Relaxed structures from a DFT study of the aqueous equilibrium [CoF2(H2O)4] ⇌ [CoF2(OH)(H2O)3]⁻ + H⁺

They can include metastable forms and fragments. Learned potentials proposed many of the starting structures.

A dissolved species (1 Co, 2 F, 8 H and 4 O atoms, quartet), relaxed in B3LYP-D4 in a continuum of water:
15
pbc="F F F"
Co -0.172 0.012 -0.095
F 1.608 0.775 -0.442
F -1.939 -0.752 0.272
O 0.726 -1.972 0.257
O -0.03 0.634 2.016
O -0.301 -0.528 -2.22
O -1.037 1.984 -0.53
H 0.449 -2.385 1.091
H 1.693 -1.919 0.314
H 0.858 0.962 2.229
H -0.193 -0.08 2.652
H 0.498 -0.227 -2.681
H -0.325 -1.488 -2.366
H -1.51 2.366 0.227
H -0.326 2.617 -0.724

A dissolved species (1 Co, 2 F, 6 H and 3 O atoms, quartet), relaxed in B3LYP-D4 in a continuum of water:
12
pbc="F F F"
Co 0.579 0.213 0.037
F 1.701 0.004 -1.508
F 0.972 0.487 1.898
O 0.97 -1.957 0.42
O -1.384 -0.397 -0.335
O 0.219 2.289 -0.335
H 0.767 -2.53 -0.337
H 0.451 -2.323 1.154
H -1.66 -1.246 0.049
H -2.097 0.233 -0.14
H -0.365 2.729 0.304
H -0.153 2.498 -1.207

A dissolved species (1 Co, 2 F, 8 H and 4 O atoms, quartet), relaxed in B3LYP-D4 in a continuum of water:
15
pbc="F F F"
Co 0.019 0.001 0.005
F 1.662 1.031 0.297
F -1.615 -1.038 -0.313
O 0.903 -0.903 -1.801
O -0.858 0.91 1.81
O 0.9 -1.691 1.11
O -0.874 1.698 -1.08
H 1.15 -1.477 2.023
H 1.688 -0.415 -2.099
H -1.778 0.626 1.931
H -1.111 1.494 -1.999
H -0.409 0.655 2.633
H -0.249 2.439 -1.142
H 0.307 -0.908 -2.567
H 0.265 -2.421 1.19

A dissolved species (1 Co, 2 F, 8 H and 4 O atoms, quartet), relaxed in B3LYP-D4 in a continuum of water:
15
pbc="F F F"
Co -0.494 0.04 -0.334
F -1.686 1.575 -0.67
F -1.334 -1.348 -1.457
O 0.85 -1.501 0.457
O 0.878 1.329 0.772
O 0.805 0.575 -2.04
O -1.713 -0.481 1.422
H 1.753 0.446 -1.875
H 0.852 1.205 1.735
H -2.357 0.219 1.611
H 1.784 -1.376 0.222
H 0.661 2.265 0.634
H 0.602 0.001 -2.796
H 0.608 -2.359 0.073
H -1.21 -0.59 2.245

A dissolved species (1 Co, 2 F, 4 H and 2 O atoms, quartet), relaxed in B3LYP-D4 in a continuum of water:
9
pbc="F F F"
Co 0.105 -0.82 -0.013
F -0.99 -1.887 1.1
F 1.405 -1.608 -1.14
O -1.168 0.217 -1.272
O 1.095 0.467 1.271
H -1.823 0.793 -0.843
H -0.739 0.77 -1.947
H 0.554 0.853 1.981
H 1.562 1.215 0.862

A dissolved species (1 Co, 2 F, 8 H and 4 O atoms, quartet), relaxed in B3LYP-D4 in a continuum of water:
15
pbc="F F F"
Co -0.102 -0.075 -0.008
F 1.743 -0.735 -0.145
F -1.935 0.604 0.13
O -0.806 -2.137 -0.28
O -0.197 0.154 -2.199
O -0.001 -0.372 2.171
O 0.619 1.99 0.266
H 1.274 2.079 0.977
H 0.68 0.046 -2.6
H -0.043 -2.733 -0.357
H 0.907 -0.589 2.438
H -0.116 2.567 0.528
H -1.303 -2.261 -1.105
H -0.224 0.43 2.67
H -0.496 1.032 -2.485

A dissolved species (1 Co, 2 F, 4 H and 2 O atoms, quartet), relaxed in B3LYP-D4 in a continuum of water:
9
pbc="F F F"
Co 0.409 -0.693 0.195
F -0.664 -2.238 0.416
F 2.288 -0.754 0.399
O -0.309 0.666 1.578
O 0.052 -0.052 -1.741
H 0.414 0.818 -1.98
H -1.275 0.692 1.682
H -0.882 -0.029 -2.012
H -0.033 1.591 1.462

A dissolved species (1 Co, 2 F, 8 H and 4 O atoms, quartet), relaxed in B3LYP-D4 in a continuum of water:
15
pbc="F F F"
Co 0.244 -0.107 0.528
F 1.728 0.811 1.448
F -0.191 -1.512 1.843
O -1.524 -0.705 -0.616
O 0.578 1.099 -1.262
O -1.136 1.334 1.459
O 1.61 -1.513 -0.48
H -1.328 -1.063 -1.497
H -1.98 -1.424 -0.149
H 1.442 1.54 -1.239
H -0.067 1.816 -1.379
H -1.724 1.793 0.839
H -0.622 2.037 1.888
H 1.342 -1.749 -1.383
H 1.628 -2.356 0.001

A dissolved species with 12 outer waters (1 Co, 2 F, 32 H and 16 O atoms, quartet), relaxed in B3LYP-D4 in a continuum of water:
51
pbc="F F F"
Co 0.18 0.434 0.149
F 2.098 1.112 0.602
F -1.716 -0.213 -0.212
O 0.591 -1.487 1.004
O -0.562 1.173 2.061
O 0.814 -0.353 -1.761
O -0.239 2.355 -0.733
H 0.211 -1.579 1.904
H 1.519 -1.828 1.015
H 0.182 1.608 2.547
H -0.812 0.387 2.604
H 0.329 0.146 -2.466
H 0.498 -1.29 -1.804
H -0.951 2.803 -0.211
H 0.557 2.941 -0.706
O -1.078 -1.275 3.18
H -1.835 -1.625 2.64
H -1.214 -1.578 4.09
O -0.054 -2.924 -1.354
H -0.046 -2.597 -0.431
H 0.736 -3.512 -1.395
O 2.317 -4.379 -1.255
H 2.233 -5.253 -0.845
H 2.678 -3.795 -0.546
O -3.313 1.041 -3.517
H -3.53 1.154 -2.559
H -3.584 0.134 -3.727
O 1.781 2.262 2.956
H 2.211 1.776 3.675
H 2.082 1.823 2.124
O 3.566 -0.352 -1.019
H 2.798 -0.482 -1.611
H 3.178 0.27 -0.357
O -0.556 1.413 -3.337
H -1.514 1.22 -3.466
H -0.529 1.917 -2.494
O -2.907 -1.959 1.318
H -2.46 -1.34 0.681
H -2.758 -2.846 0.957
O 2.234 3.484 -0.572
H 2.355 2.637 -0.079
H 2.352 4.182 0.088
O -2.274 3.107 0.925
H -2.915 2.583 0.395
H -1.837 2.445 1.502
O -3.664 1.364 -0.79
H -2.942 0.716 -0.548
H -4.486 0.978 -0.451
O 3.094 -2.475 0.581
H 3.784 -2.596 1.25
H 3.4 -1.727 -0.003

A dissolved species (1 Co, 2 F, 3 H and 2 O atoms, charge -1, quartet), relaxed in B3LYP-D4 in a continuum of water:
8
pbc="F F F"
Co -0.381 0.508 0.027
F -1.897 0.029 1.118
F -0.978 1.275 -1.638
O 1.169 1.233 0.908
O 0.457 -1.339 -0.63
H 0.749 -1.927 0.086
H 1.018 2.103 1.303
H -0.137 -1.882 -1.175

A dissolved species (1 Co, 2 F, 3 H and 2 O atoms, charge -1, quartet), relaxed in B3LYP-D4 in a continuum of water:
8
pbc="F F F"
Co 0.187 0.64 0.106
F -0.944 1.794 -0.945
F 0.499 1.411 1.845
O 1.651 -0.281 -0.735
O -1.108 -1.018 0.473
H 2.392 0.298 -0.963
H -1.955 -0.972 -0.001
H -0.722 -1.872 0.219

A dissolved species (1 Co, 2 F, 3 H and 2 O atoms, charge -1, quartet), relaxed in B3LYP-D4 in a continuum of water:
8
pbc="F F F"
Co 0.159 -0.68 -0.472
F -0.424 -2.342 0.312
F 1.969 -0.797 -1.127
O -1.086 0.217 -1.641
O 0.434 0.523 1.263
H -1.457 1.01 -1.228
H -0.363 0.649 1.804
H 0.766 1.42 1.089

A dissolved species (1 Co, 2 F, 3 H and 2 O atoms, charge -1, quartet), relaxed in B3LYP-D4 in a continuum of water:
8
pbc="F F F"
Co 0.342 0.709 -0.294
F -0.443 2.337 0.385
F 2.264 0.761 -0.188
O -0.131 -0.651 1.274
O -0.451 0.047 -1.923
H 0.234 -1.545 1.162
H -0.733 -0.875 -1.835
H -1.082 -0.782 1.419

A dissolved species (1 Co, 2 F, 7 H and 4 O atoms, charge -1, quartet), relaxed in B3LYP-D4 in a continuum of water:
14
pbc="F F F"
Co 0.032 0.483 -0.33
F -1.836 0.338 -1.312
F 0.829 1.701 -1.657
O 1.991 0.004 0.494
O -0.609 1.505 1.252
O -0.657 -1.105 1.452
O -0.011 -1.346 -1.655
H 0.522 -1.217 -2.455
H -1.511 -1.505 1.228
H -1.362 2.077 1.047
H 1.916 -0.617 1.237
H 2.457 0.774 0.856
H -0.867 -0.162 1.693
H -0.894 -0.931 -1.85

A dissolved species (1 Co, 2 F, 3 H and 2 O atoms, charge -1, quartet), relaxed in B3LYP-D4 in a continuum of water:
8
pbc="F F F"
Co 0.571 -0.261 0.249
F 0.982 -2.143 0.253
F 0.875 0.479 2.002
O 1.025 0.745 -1.327
O -1.56 -0.181 0.091
H -2 0.196 0.871
H 1.978 0.811 -1.481
H -1.871 0.354 -0.657

A dissolved species (1 Co, 2 F, 3 H and 2 O atoms, charge -1, quartet), relaxed in B3LYP-D4 in a continuum of water:
8
pbc="F F F"
Co 0.356 -0.669 0.354
F 0.818 -0.557 2.225
F 1.827 -1.326 -0.7
O 0.363 1.371 -0.253
O -1.408 -1.388 0.053
H -1.926 -0.836 -0.551
H 0.345 1.501 -1.216
H -0.375 1.904 0.088

A dissolved species (1 Co, 2 F, 3 H and 2 O atoms, charge -1, quartet), relaxed in B3LYP-D4 in a continuum of water:
8
pbc="F F F"
Co -0.751 0.204 -0.172
F -0.861 2.101 -0.509
F -1.502 -0.793 -1.639
O 1.303 -0.323 -0.362
O -1.2 -0.262 1.647
H -0.571 -0.891 2.027
H 1.682 -0.171 -1.244
H 1.9 0.136 0.252

A dissolved species (1 Co, 2 F, 3 H and 2 O atoms, charge -1, quartet), relaxed in B3LYP-D4 in a continuum of water:
8
pbc="F F F"
Co 0.716 0.027 0.446
F 0.495 -0.146 2.354
F 2.105 -1.137 -0.213
O -1.027 -0.964 -0.273
O 0.702 1.832 -0.235
H -1.865 -0.539 -0.026
H -0.058 1.99 -0.813
H -1.069 -1.063 -1.239

A dissolved species (1 Co, 2 F, 3 H and 2 O atoms, charge -1, quartet), relaxed in B3LYP-D4 in a continuum of water:
8
pbc="F F F"
Co -0.455 0.195 -0.378
F -1.447 -1.199 -1.268
F 0.33 1.388 -1.673
O 1.153 -0.939 0.442
O -1.139 0.991 1.235
H -1.874 1.601 1.079
H 1.925 -0.417 0.716
H 1.506 -1.621 -0.153

A dissolved species (1 Co, 2 F, 3 H and 2 O atoms, charge -1, quartet), relaxed in B3LYP-D4 in a continuum of water:
8
pbc="F F F"
Co -0.702 -0.404 -0.182
F -1.791 -1.072 1.265
F -0.373 -1.746 -1.523
O -1.235 1.371 -0.719
O 1.23 -0.293 0.7
H -0.474 1.956 -0.844
H 1.962 -0.31 0.061
H 1.385 0.499 1.241

A dissolved species with 12 outer waters (1 Co, 2 F, 27 H and 14 O atoms, charge -1, quartet), relaxed in B3LYP-D4 in a continuum of water:
44
pbc="F F F"
Co -0.023 0.43 0.275
F -1.391 0.977 -1.013
F -0.15 1.627 1.837
O 1.724 0.022 -0.407
O -0.768 -1.331 1.055
H 2.189 0.792 -0.795
H -1.521 -1.609 0.498
H -0.106 -2.08 1.05
O 1.42 0.34 3.631
H 0.815 0.836 3.033
H 0.838 -0.24 4.144
O 1.116 -1.671 -2.423
H 0.349 -2.206 -2.119
H 1.375 -1.098 -1.648
O -4.229 -0.582 1.512
H -3.671 0.143 1.89
H -4.145 -1.312 2.145
O 1.319 2.548 -3.73
H 1.746 2.474 -4.597
H 0.707 1.765 -3.673
O 1.155 -3.177 1.156
H 1.859 -2.509 1.382
H 1.388 -3.493 0.269
O -0.372 0.448 -3.439
H -0.811 0.685 -2.589
H 0.18 -0.333 -3.195
O -1.185 -3.166 -1.786
H -1.038 -3.804 -1.071
H -1.861 -2.544 -1.431
O -2.936 -1.219 -0.844
H -3.479 -1.049 -0.036
H -2.467 -0.368 -1.006
O -2.758 1.525 2.51
H -2.816 1.589 3.475
H -1.794 1.57 2.308
O 3.015 2.28 -1.594
H 3.885 2.02 -1.932
H 2.452 2.389 -2.402
O 2.86 -1.14 1.693
H 2.522 -0.662 0.878
H 2.418 -0.666 2.433
O 0.986 3.999 1.223
H 0.556 3.153 1.478
H 0.648 4.647 1.858

A dissolved species with 12 outer waters (1 Co, 2 F, 27 H and 14 O atoms, charge -1, quartet), relaxed in B3LYP-D4 in a continuum of water:
44
pbc="F F F"
Co -0.203 0.38 -0.815
F -1.037 1.091 -2.445
F -0.239 1.827 0.506
O 1.501 -0.473 -1.112
O -1.492 -1.029 -0.057
H 2.03 -0.043 -1.815
H -2.447 -0.728 -0.061
H -1.459 -1.904 -0.542
O 2.931 0.85 -3.229
H 3.526 1.529 -2.876
H 2.161 1.352 -3.594
O 0.681 2.139 -4.137
H -0.007 1.75 -3.538
H 0.427 1.863 -5.03
O -2.207 3.585 0.445
H -1.457 2.943 0.532
H -2.684 3.531 1.287
O -1.189 -3.337 -1.351
H -1.527 -4.1 -0.858
H -0.198 -3.358 -1.226
O -3.995 -0.122 -0.164
H -4.33 0.162 0.7
H -3.845 0.719 -0.676
O 2.899 -0.616 1.165
H 2.659 -1.514 1.473
H 2.417 -0.533 0.291
O 1.929 2.543 4.544
H 1.581 2.192 5.376
H 1.609 1.912 3.852
O -0.471 -1.532 2.507
H -0.9 -1.39 1.634
H 0.022 -0.692 2.659
O 1.457 -3.122 -0.965
H 1.508 -2.127 -1.083
H 1.565 -3.243 0.003
O 1.057 0.815 2.601
H 0.568 1.273 1.876
H 1.797 0.348 2.132
O -3.374 2.098 -1.599
H -2.542 1.751 -2
H -3.053 2.698 -0.885
O 1.66 -3.088 1.84
H 1.823 -3.79 2.487
H 0.847 -2.607 2.15

A dissolved species with 12 outer waters (1 Co, 2 F, 31 H and 16 O atoms, charge -1, quartet), relaxed in B3LYP-D4 in a continuum of water:
50
pbc="F F F"
Co 0.541 -0.062 0.266
F -1.226 0.988 0.381
F 0.32 -0.571 2.311
O 2.32 -1.035 -0.015
O -0.427 -1.993 -0.128
H 2.479 -1.607 0.754
H -1.262 -1.956 -0.647
H 0.203 -2.465 -0.713
O 1.572 1.814 0.79
H 1.482 1.935 1.766
H 2.53 1.643 0.607
O 0.604 0.542 -1.847
H 0.256 -0.17 -2.442
H -0.019 1.296 -1.961
O 1.651 -2.709 -1.87
H 2.119 -3.55 -1.766
H 2.032 -2.069 -1.17
O -2.761 -1.751 -1.624
H -3.119 -1.301 -0.814
H -3.261 -2.577 -1.703
O -0.382 -1.517 -3.351
H -1.206 -1.659 -2.845
H 0.28 -2.114 -2.936
O -3.333 -0.463 0.706
H -2.566 0.16 0.57
H -3.008 -1.03 1.445
O 1.073 1.643 3.482
H 0.301 2.157 3.765
H 0.709 0.776 3.165
O -2.012 -1.745 2.794
H -1.131 -1.327 2.618
H -1.867 -2.693 2.654
O -5.675 0.836 1.306
H -5.514 1.344 2.114
H -4.815 0.382 1.12
O -1.205 2.63 -1.611
H -2.039 2.642 -2.102
H -1.361 2.072 -0.801
O 3.992 0.986 -0.157
H 3.763 1.396 -1.018
H 3.441 0.14 -0.133
O 2.102 -2.499 2.647
H 1.435 -1.771 2.595
H 2.756 -2.192 3.291
O 2.821 2.145 -2.496
H 2.129 1.453 -2.412
H 2.387 2.912 -2.062
O 1.21 3.95 -0.96
H 0.336 3.696 -1.319
H 1.342 3.289 -0.243

A dissolved species with 12 outer waters (1 Co, 2 F, 31 H and 16 O atoms, charge -1, quartet), relaxed in B3LYP-D4 in a continuum of water:
50
pbc="F F F"
Co 0.16 -0.133 -0.22
F -1.393 1.12 -0.738
F -0.278 -0.036 1.792
O 1.675 -1.474 0.131
O -1.202 -1.794 -0.606
H 2.294 -1.489 -0.612
H -2.097 -1.752 -0.178
H -0.786 -2.619 -0.277
O 1.36 1.719 0.041
H 1.024 2.182 0.825
H 2.318 1.538 0.233
O 0.823 -0.123 -2.317
H 1.792 0.071 -2.34
H 0.383 0.628 -2.77
O -3.03 -2.146 3.192
H -2.059 -2.363 3.149
H -3.427 -2.786 3.801
O -3.68 -1.652 0.529
H -3.776 -0.668 0.537
H -3.532 -1.889 1.472
O 3.94 1.063 0.429
H 4.587 1.704 0.76
H 3.829 0.368 1.135
O -2.591 3.249 -4.697
H -1.921 2.825 -4.104
H -2.677 2.639 -5.445
O -2.44 0.654 3.112
H -1.597 0.453 2.629
H -2.8 -0.235 3.304
O 3.533 0.269 -2.209
H 3.764 0.574 -1.302
H 3.9 0.94 -2.804
O -0.731 2.11 -3.045
H -1.085 1.808 -2.164
H -0.002 2.73 -2.809
O 0.448 -3.675 0.589
H 1.049 -2.874 0.376
H 0.916 -4.47 0.297
O 3.27 -0.928 2.097
H 2.74 -0.595 2.837
H 2.595 -1.173 1.371
O -0.355 -2.398 2.935
H -0.086 -3.014 2.22
H -0.27 -1.502 2.514
O -3.631 1.122 0.626
H -3.303 1.073 1.553
H -2.798 1.165 0.087
O 1.443 3.542 -2.059
H 1.466 2.911 -1.301
H 2.235 3.332 -2.577
